Relaxed structures from a DFT study of the Ga vacancy at the threading edge (a-type) dislocation in GaN (P63mc)

They can include metastable forms and reference structures, such as a clean host or a free molecule. Learned potentials proposed many of the starting structures, and made any amorphous part.

The defect in the dipole's cell (Ga339N340, charge -1), relaxed in r2SCAN:
679
Lattice="27.1054 0 -0.0001 1.511 27.6512 -0.0001 0 0 10.3674" pbc="T T T"
Ga 22.861 1.595 0.004
Ga 26.249 1.747 0.007
Ga 2.555 1.927 0.005
Ga 24.468 4.347 0.001
Ga 0.713 4.504 0
Ga 4.123 4.729 0.004
Ga 22.724 7.03 -0.001
Ga 25.914 7.143 0.002
Ga 1.948 7.35 0.003
Ga 24.169 9.851 0.008
Ga 27.196 10.048 0.011
Ga 3.015 10.374 0.006
Ga 22.581 12.572 0.006
Ga 25.582 12.78 0.014
Ga 1.443 13.06 0.017
Ga 4.453 13.265 0.009
Ga 7.518 13.286 0
Ga 23.994 15.514 0.012
Ga 26.968 15.774 0.035
Ga 2.89 15.973 0.021
Ga 5.969 16.054 0.008
Ga 1.247 18.681 0.035
Ga 4.367 18.792 0.017
Ga 7.505 18.812 0.002
Ga 26.464 21.32 0.025
Ga 2.638 21.479 0.018
Ga 5.884 21.551 0.006
Ga 21.038 23.663 0.002
Ga 24.533 23.904 0.026
Ga 27.937 24.089 0.024
Ga 4.19 24.233 0.01
Ga 7.503 24.278 -0.001
Ga 22.718 26.483 0.006
Ga 26.136 26.657 0.015
Ga 2.438 26.832 0.011
Ga 5.833 26.985 0.002
Ga 25.279 18.496 0.053
Ga 22.309 18.2 0.159
Ga 23.177 21.148 0.211
N 21.661 20.034 0.789
N 19.646 18.043 1.783
N 18.7 21.128 1.81
N 19.527 6.999 1.948
N 16.324 7.066 1.945
N 13.123 7.208 1.947
N 9.897 7.41 1.949
N 17.979 9.802 1.932
N 21.082 9.764 1.94
N 14.91 9.95 1.933
N 11.883 10.144 1.935
N 3.042 10.372 1.935
N 8.949 10.417 1.922
N 5.994 10.648 1.906
N 19.529 12.534 1.915
N 22.584 12.557 1.94
N 16.509 12.698 1.915
N 13.516 12.916 1.924
N 10.539 13.136 1.929
N 4.445 13.29 1.941
N 7.533 13.313 1.932
N 21.05 15.234 1.888
N 18.062 15.415 1.881
N 24.062 15.409 1.944
N 15.097 15.687 1.903
N 12.097 15.881 1.923
N 9.065 16.03 1.936
N 5.977 16.066 1.948
N 16.729 18.442 1.856
N 13.704 18.623 1.909
N 7.518 18.817 1.948
N 10.634 18.755 1.932
N 15.527 21.295 1.911
N 12.33 21.443 1.931
N 9.122 21.533 1.947
N 17.527 23.866 1.93
N 14.142 24.057 1.936
N 10.811 24.206 1.949
N 15.948 26.625 1.949
N 19.523 1.526 1.962
N 16.195 1.58 1.956
N 22.861 1.57 1.97
N 12.822 1.738 1.955
N 26.256 1.724 1.972
N 2.564 1.905 1.972
N 9.425 1.919 1.962
N 5.998 2.082 1.974
N 17.883 4.271 1.954
N 21.167 4.257 1.959
N 24.477 4.329 1.965
N 14.588 4.364 1.953
N 0.736 4.49 1.969
N 11.246 4.529 1.958
N 4.173 4.702 1.976
N 7.822 4.722 1.971
N 22.738 7.021 1.955
N 25.961 7.136 1.961
N 2.1 7.354 1.959
N 5.218 7.792 1.956
N 6.787 7.804 1.954
N 24.178 9.844 1.951
N 27.221 10.042 1.954
N 25.599 12.748 1.954
N 1.444 13.062 1.956
N 26.985 15.775 1.977
N 2.895 15.986 1.96
N 22.57 17.929 2.043
N 25.381 18.493 1.999
N 1.3 18.693 1.977
N 4.391 18.797 1.961
N 26.648 21.35 1.976
N 2.701 21.482 1.972
N 5.908 21.547 1.96
N 21.048 23.626 1.978
N 24.58 23.923 1.99
N 27.963 24.081 1.985
N 4.202 24.219 1.972
N 7.51 24.263 1.961
N 19.355 26.452 1.959
N 22.718 26.459 1.977
N 26.15 26.641 1.979
N 2.447 26.81 1.975
N 12.557 26.808 1.952
N 5.834 26.962 1.97
N 9.182 26.962 1.962
Ga 20.062 19.86 2.078
N 23.659 21.249 2.12
Ga 18.092 17.248 2.49
Ga 15.165 17.54 2.537
Ga 22.554 19.765 2.54
Ga 17.057 20.262 2.501
Ga 19.197 22.903 2.527
Ga 15.777 23.114 2.548
Ga 17.854 0.661 2.584
Ga 21.194 0.665 2.595
Ga 14.478 0.813 2.581
Ga 24.59 0.821 2.602
Ga 0.891 0.994 2.602
Ga 11.089 0.995 2.584
Ga 4.31 1.164 2.594
Ga 7.684 1.165 2.587
Ga 16.22 3.428 2.584
Ga 19.522 3.372 2.589
Ga 22.833 3.415 2.595
Ga 12.885 3.579 2.584
Ga 26.19 3.56 2.599
Ga 2.486 3.744 2.602
Ga 9.502 3.762 2.591
Ga 5.998 3.96 2.598
Ga 17.911 6.114 2.586
Ga 21.138 6.099 2.591
Ga 14.688 6.209 2.583
Ga 24.378 6.169 2.596
Ga 0.534 6.326 2.598
Ga 11.453 6.372 2.584
Ga 3.824 6.526 2.597
Ga 8.18 6.549 2.591
Ga 19.523 8.839 2.586
Ga 16.404 8.908 2.582
Ga 22.655 8.859 2.596
Ga 25.764 8.972 2.604
Ga 13.328 9.053 2.584
Ga 1.708 9.179 2.607
Ga 10.298 9.244 2.59
Ga 4.618 9.549 2.597
Ga 7.385 9.568 2.591
Ga 17.981 11.636 2.573
Ga 21.064 11.595 2.586
Ga 24.141 11.675 2.604
Ga 14.951 11.797 2.573
Ga 27.165 11.882 2.609
Ga 11.955 11.998 2.579
Ga 3.015 12.194 2.605
Ga 8.981 12.24 2.589
Ga 5.995 12.404 2.598
Ga 19.518 14.351 2.556
Ga 22.593 14.374 2.594
Ga 16.511 14.539 2.552
Ga 25.61 14.57 2.62
Ga 13.54 14.77 2.564
Ga 1.448 14.894 2.618
Ga 10.541 14.971 2.58
Ga 4.454 15.095 2.607
Ga 7.515 15.119 2.595
Ga 21.054 17.002 2.577
Ga 26.957 17.616 2.635
Ga 12.136 17.721 2.568
Ga 2.87 17.809 2.618
Ga 5.96 17.888 2.601
Ga 9.064 17.855 2.586
Ga 1.152 20.518 2.626
Ga 13.888 20.453 2.555
Ga 4.319 20.625 2.606
Ga 7.512 20.647 2.591
Ga 10.706 20.586 2.575
Ga 26.321 23.151 2.618
Ga 2.563 23.307 2.608
Ga 12.442 23.274 2.567
Ga 5.866 23.379 2.596
Ga 9.149 23.367 2.583
Ga 21.039 25.529 2.585
Ga 17.611 25.698 2.57
Ga 24.481 25.737 2.611
Ga 14.213 25.887 2.573
Ga 27.887 25.907 2.609
Ga 10.841 26.045 2.581
Ga 4.168 26.056 2.6
Ga 7.508 26.105 2.59
Ga 24.115 17.183 2.676
Ga 25.22 20.317 2.708
Ga 22.965 22.945 2.678
N 20.318 19.863 4.184
N 18.096 17.238 4.416
N 21.878 19.861 4.379
N 14.476 0.84 4.545
N 11.089 1.021 4.549
N 16.219 3.447 4.546
N 12.892 3.594 4.546
N 17.915 6.12 4.539
N 21.132 6.106 4.544
N 14.712 6.21 4.536
N 24.354 6.175 4.549
N 0.453 6.317 4.548
N 11.537 6.358 4.535
N 3.566 6.485 4.527
N 8.441 6.506 4.52
N 19.521 8.834 4.531
N 16.406 8.898 4.526
N 22.65 8.854 4.54
N 13.345 9.037 4.526
N 25.749 8.962 4.545
N 1.669 9.162 4.543
N 10.338 9.22 4.527
N 4.545 9.534 4.51
N 7.459 9.553 4.504
N 17.973 11.62 4.512
N 21.064 11.583 4.525
N 24.15 11.663 4.543
N 14.944 11.778 4.515
N 11.949 11.977 4.523
N 3.01 12.188 4.537
N 8.985 12.233 4.521
N 5.995 12.369 4.518
N 19.512 14.333 4.487
N 22.602 14.359 4.529
N 16.503 14.522 4.49
N 13.528 14.747 4.509
N 10.532 14.958 4.522
N 4.457 15.08 4.542
N 7.506 15.102 4.531
N 21.063 16.986 4.469
N 15.169 17.52 4.485
N 12.135 17.709 4.516
N 9.058 17.846 4.532
N 5.953 17.882 4.546
N 17.174 20.253 4.462
N 13.926 20.451 4.514
N 10.715 20.587 4.532
N 7.508 20.651 4.547
N 19.229 22.941 4.497
N 15.795 23.129 4.516
N 12.446 23.289 4.532
N 9.148 23.381 4.545
N 17.613 25.728 4.539
N 14.213 25.912 4.538
N 10.837 26.071 4.547
N 17.849 0.693 4.551
N 21.2 0.696 4.561
N 24.588 0.847 4.566
N 0.889 1.021 4.566
N 4.315 1.197 4.566
N 7.679 1.197 4.559
N 19.522 3.391 4.55
N 22.833 3.437 4.556
N 26.182 3.579 4.559
N 2.474 3.759 4.566
N 9.516 3.774 4.556
N 6 4.02 4.574
N 27.165 11.874 4.551
N 25.596 14.586 4.561
N 1.449 14.883 4.556
N 24.022 17.263 4.585
N 26.928 17.603 4.578
N 2.859 17.802 4.561
N 24.955 20.275 4.633
N 28.176 20.517 4.588
N 4.295 20.63 4.563
N 22.85 22.97 4.615
N 26.29 23.156 4.59
N 2.553 23.323 4.572
N 5.863 23.394 4.558
N 21.036 25.585 4.561
N 24.471 25.749 4.579
N 27.883 25.93 4.574
N 4.171 26.083 4.566
N 7.507 26.127 4.555
Ga 19.675 18.114 5.007
Ga 18.937 21.084 5.027
Ga 4.889 7.71 5.093
Ga 7.115 7.727 5.087
Ga 18.072 15.424 5.123
Ga 15.097 15.67 5.143
Ga 16.767 18.42 5.113
Ga 13.726 18.606 5.149
Ga 15.616 21.281 5.124
Ga 17.552 23.873 5.148
Ga 19.524 1.546 5.181
Ga 16.193 1.604 5.174
Ga 22.863 1.596 5.188
Ga 26.249 1.746 5.192
Ga 12.826 1.758 5.173
Ga 2.556 1.926 5.189
Ga 9.431 1.938 5.177
Ga 5.997 2.113 5.181
Ga 17.884 4.285 5.176
Ga 21.165 4.273 5.182
Ga 24.469 4.347 5.185
Ga 14.595 4.378 5.172
Ga 0.714 4.503 5.184
Ga 11.267 4.538 5.171
Ga 4.124 4.728 5.188
Ga 7.87 4.747 5.182
Ga 19.526 7.006 5.177
Ga 22.724 7.029 5.183
Ga 16.337 7.069 5.172
Ga 25.915 7.14 5.187
Ga 13.171 7.206 5.17
Ga 1.95 7.348 5.188
Ga 10.047 7.397 5.175
Ga 17.978 9.8 5.171
Ga 21.079 9.766 5.181
Ga 24.17 9.845 5.193
Ga 14.916 9.942 5.169
Ga 27.199 10.041 5.198
Ga 11.902 10.131 5.173
Ga 3.018 10.372 5.19
Ga 8.975 10.415 5.177
Ga 5.995 10.573 5.173
Ga 19.525 12.536 5.166
Ga 22.585 12.559 5.189
Ga 16.506 12.693 5.156
Ga 25.593 12.761 5.207
Ga 13.511 12.9 5.163
Ga 1.448 13.055 5.201
Ga 10.535 13.126 5.174
Ga 4.456 13.265 5.194
Ga 7.521 13.286 5.184
Ga 21.045 15.245 5.18
Ga 24.022 15.459 5.241
Ga 26.981 15.766 5.217
Ga 12.094 15.866 5.164
Ga 2.897 15.972 5.208
Ga 9.056 16.015 5.181
Ga 5.974 16.054 5.193
Ga 22.422 18.111 5.219
Ga 1.267 18.68 5.227
Ga 10.639 18.745 5.171
Ga 4.378 18.792 5.204
Ga 7.513 18.812 5.187
Ga 12.359 21.443 5.159
Ga 2.647 21.481 5.213
Ga 9.126 21.536 5.177
Ga 5.893 21.551 5.193
Ga 21.051 23.705 5.188
Ga 24.534 23.9 5.242
Ga 14.158 24.066 5.158
Ga 27.936 24.086 5.208
Ga 4.192 24.233 5.195
Ga 10.815 24.219 5.171
Ga 7.508 24.276 5.183
Ga 19.353 26.485 5.173
Ga 22.724 26.489 5.19
Ga 15.952 26.646 5.168
Ga 26.137 26.656 5.202
Ga 2.439 26.831 5.196
Ga 12.56 26.828 5.171
Ga 5.834 26.984 5.187
Ga 9.179 26.983 5.178
Ga 25.33 18.465 5.275
Ga 23.166 21.11 5.289
Ga 26.481 21.321 5.266
N 19.623 18.078 6.914
N 18.833 21.104 6.968
N 19.522 1.527 7.146
N 16.194 1.582 7.14
N 12.822 1.736 7.139
N 9.425 1.918 7.145
N 17.883 4.272 7.138
N 21.167 4.258 7.143
N 24.477 4.33 7.149
N 14.588 4.365 7.137
N 11.246 4.529 7.141
N 19.527 7.001 7.132
N 22.738 7.024 7.139
N 16.324 7.066 7.129
N 25.96 7.14 7.145
N 13.123 7.208 7.13
N 2.097 7.358 7.144
N 9.896 7.41 7.132
N 5.217 7.793 7.141
N 6.786 7.805 7.137
N 17.979 9.804 7.116
N 21.082 9.77 7.125
N 24.176 9.854 7.136
N 14.91 9.95 7.116
N 11.882 10.144 7.119
N 27.214 10.056 7.14
N 3.04 10.375 7.118
N 8.948 10.418 7.106
N 5.992 10.649 7.09
N 19.527 12.543 7.1
N 22.579 12.573 7.123
N 16.509 12.701 7.096
N 25.581 12.786 7.146
N 13.515 12.917 7.108
N 1.438 13.069 7.14
N 10.538 13.137 7.113
N 4.441 13.293 7.125
N 7.531 13.314 7.116
N 21.036 15.259 7.094
N 18.059 15.423 7.053
N 15.094 15.689 7.087
N 12.096 15.882 7.106
N 2.884 15.989 7.145
N 9.063 16.031 7.12
N 5.971 16.067 7.132
N 22.401 18.208 7.083
N 16.727 18.444 7.05
N 13.705 18.622 7.091
N 4.374 18.795 7.147
N 7.511 18.817 7.132
N 10.632 18.755 7.115
N 15.562 21.289 7.074
N 12.339 21.442 7.111
N 5.891 21.542 7.146
N 9.119 21.531 7.13
N 17.535 23.851 7.114
N 14.145 24.051 7.119
N 10.812 24.203 7.132
N 7.506 24.26 7.144
N 19.352 26.457 7.144
N 15.949 26.621 7.132
N 12.558 26.806 7.135
N 9.181 26.961 7.146
N 22.86 1.571 7.154
N 26.254 1.722 7.156
N 2.562 1.903 7.156
N 5.997 2.081 7.158
N 0.735 4.491 7.153
N 4.171 4.702 7.16
N 7.821 4.722 7.155
N 24.007 15.503 7.167
N 26.969 15.79 7.157
N 25.325 18.508 7.199
N 1.261 18.687 7.166
N 23.267 21.146 7.153
N 26.496 21.311 7.207
N 2.65 21.469 7.165
N 21.024 23.652 7.162
N 24.55 23.897 7.196
N 27.944 24.065 7.168
N 4.193 24.212 7.156
N 22.714 26.462 7.16
N 26.142 26.634 7.165
N 2.441 26.804 7.159
N 5.831 26.959 7.154
Ga 19.51 14.364 7.744
Ga 16.511 14.541 7.732
Ga 13.537 14.77 7.748
Ga 21.08 17.08 7.702
Ga 18.095 17.251 7.68
Ga 15.161 17.54 7.727
Ga 19.998 19.757 7.68
Ga 17.087 20.259 7.701
Ga 13.902 20.454 7.729
Ga 19.216 22.895 7.715
Ga 15.781 23.108 7.732
Ga 17.852 0.663 7.768
Ga 21.194 0.665 7.778
Ga 14.479 0.811 7.764
Ga 24.587 0.816 7.786
Ga 0.888 0.989 7.785
Ga 11.089 0.994 7.767
Ga 4.309 1.162 7.778
Ga 7.683 1.165 7.771
Ga 16.219 3.429 7.768
Ga 19.522 3.373 7.773
Ga 22.834 3.416 7.779
Ga 12.885 3.578 7.768
Ga 26.189 3.558 7.782
Ga 2.485 3.743 7.785
Ga 9.502 3.762 7.775
Ga 5.997 3.96 7.781
Ga 17.911 6.115 7.769
Ga 21.139 6.1 7.775
Ga 14.688 6.21 7.767
Ga 24.378 6.171 7.78
Ga 0.533 6.328 7.781
Ga 11.453 6.372 7.767
Ga 3.821 6.527 7.781
Ga 8.179 6.549 7.775
Ga 19.523 8.841 7.77
Ga 16.404 8.909 7.766
Ga 22.655 8.864 7.78
Ga 25.762 8.978 7.788
Ga 13.328 9.054 7.767
Ga 1.703 9.187 7.79
Ga 10.297 9.245 7.774
Ga 4.615 9.551 7.78
Ga 7.384 9.569 7.774
Ga 17.981 11.64 7.757
Ga 21.062 11.602 7.77
Ga 24.135 11.69 7.788
Ga 14.951 11.798 7.756
Ga 27.149 11.904 7.793
Ga 11.954 11.999 7.763
Ga 3.008 12.199 7.789
Ga 8.979 12.241 7.772
Ga 5.992 12.406 7.781
Ga 22.578 14.394 7.784
Ga 25.565 14.633 7.804
Ga 1.428 14.905 7.799
Ga 10.539 14.972 7.764
Ga 4.445 15.099 7.79
Ga 7.511 15.12 7.779
Ga 23.895 17.382 7.813
Ga 26.889 17.63 7.825
Ga 12.134 17.722 7.752
Ga 2.842 17.814 7.801
Ga 5.948 17.89 7.785
Ga 9.06 17.856 7.77
Ga 24.85 20.32 7.812
Ga 28.161 20.51 7.805
Ga 4.288 20.623 7.788
Ga 7.504 20.647 7.773
Ga 10.707 20.586 7.755
Ga 22.877 22.844 7.814
Ga 26.288 23.135 7.805
Ga 2.547 23.299 7.791
Ga 12.442 23.272 7.751
Ga 5.86 23.376 7.78
Ga 9.147 23.365 7.766
Ga 21.036 25.534 7.774
Ga 17.613 25.692 7.751
Ga 24.467 25.718 7.794
Ga 14.214 25.884 7.755
Ga 27.878 25.895 7.79
Ga 10.841 26.044 7.764
Ga 4.164 26.051 7.783
Ga 7.506 26.103 7.773
N 19.679 19.739 9.435
N 21.052 17.048 9.635
N 18.017 17.173 9.604
N 17.849 0.689 9.736
N 21.197 0.692 9.746
N 14.474 0.845 9.728
N 24.587 0.847 9.749
N 0.889 1.022 9.749
N 11.086 1.025 9.732
N 4.314 1.198 9.749
N 7.677 1.199 9.742
N 16.22 3.447 9.73
N 19.522 3.39 9.734
N 22.832 3.436 9.74
N 12.891 3.596 9.729
N 26.181 3.579 9.743
N 2.473 3.76 9.749
N 9.514 3.775 9.74
N 17.915 6.12 9.723
N 21.133 6.107 9.728
N 14.712 6.209 9.72
N 24.354 6.176 9.732
N 0.452 6.319 9.732
N 11.536 6.358 9.718
N 3.565 6.486 9.711
N 8.439 6.507 9.704
N 19.521 8.834 9.714
N 16.406 8.897 9.709
N 22.65 8.856 9.723
N 13.342 9.034 9.709
N 25.747 8.966 9.728
N 1.665 9.166 9.726
N 10.336 9.219 9.711
N 4.542 9.535 9.693
N 7.457 9.553 9.687
N 17.972 11.62 9.696
N 21.064 11.587 9.709
N 24.144 11.673 9.726
N 14.936 11.769 9.697
N 27.155 11.886 9.733
N 11.945 11.974 9.707
N 3.004 12.191 9.721
N 8.982 12.232 9.705
N 5.992 12.369 9.702
N 19.504 14.341 9.675
N 22.589 14.373 9.713
N 16.477 14.496 9.67
N 25.573 14.617 9.741
N 13.516 14.742 9.693
N 1.436 14.89 9.74
N 10.525 14.956 9.706
N 4.451 15.081 9.725
N 7.501 15.101 9.714
N 15.129 17.512 9.67
N 12.114 17.706 9.699
N 2.842 17.803 9.745
N 9.047 17.845 9.715
N 5.944 17.882 9.729
N 16.959 20.279 9.65
N 13.853 20.455 9.689
N 4.285 20.629 9.744
N 10.687 20.588 9.713
N 7.496 20.651 9.729
N 19.183 22.939 9.687
N 15.764 23.146 9.702
N 12.432 23.296 9.716
N 5.859 23.395 9.741
N 9.142 23.383 9.728
N 17.604 25.738 9.719
N 14.205 25.924 9.72
N 4.169 26.083 9.749
N 7.505 26.128 9.739
N 10.833 26.075 9.73
N 5.999 4.021 9.757
N 23.894 17.363 9.762
N 26.887 17.614 9.768
N 24.868 20.321 9.801
N 28.16 20.514 9.763
N 22.848 22.929 9.799
N 26.29 23.167 9.776
N 2.549 23.323 9.756
N 21.033 25.564 9.752
N 24.465 25.752 9.76
N 27.881 25.932 9.756
Ga 19.58 18.063 10.215
Ga 18.714 21.101 10.206
Ga 4.887 7.711 10.275
Ga 7.114 7.728 10.271
Ga 19.525 12.539 10.348
Ga 16.496 12.679 10.34
Ga 13.508 12.896 10.345
Ga 21.036 15.281 10.333
Ga 18.038 15.393 10.314
Ga 15.086 15.665 10.324
Ga 12.087 15.865 10.347
Ga 16.725 18.429 10.274
Ga 13.699 18.61 10.331
Ga 15.502 21.305 10.32
Ga 12.318 21.449 10.342
Ga 17.529 23.887 10.329
Ga 14.14 24.082 10.341
Ga 19.523 1.545 10.364
Ga 16.194 1.602 10.357
Ga 12.824 1.76 10.357
Ga 9.429 1.94 10.361
Ga 5.996 2.114 10.364
Ga 17.885 4.285 10.36
Ga 21.165 4.273 10.365
Ga 14.596 4.377 10.355
Ga 11.266 4.538 10.354
Ga 7.869 4.748 10.366
Ga 19.526 7.007 10.361
Ga 16.337 7.068 10.355
Ga 13.17 7.204 10.353
Ga 10.046 7.397 10.358
Ga 17.978 9.8 10.354
Ga 21.079 9.769 10.364
Ga 14.913 9.937 10.353
Ga 11.9 10.129 10.357
Ga 8.974 10.415 10.36
Ga 5.994 10.573 10.356
Ga 10.533 13.124 10.357
Ga 9.051 16.014 10.364
Ga 10.625 18.746 10.354
Ga 9.111 21.538 10.36
Ga 10.807 24.224 10.354
Ga 19.352 26.477 10.354
Ga 15.947 26.652 10.35
Ga 12.555 26.835 10.355
Ga 9.176 26.985 10.362
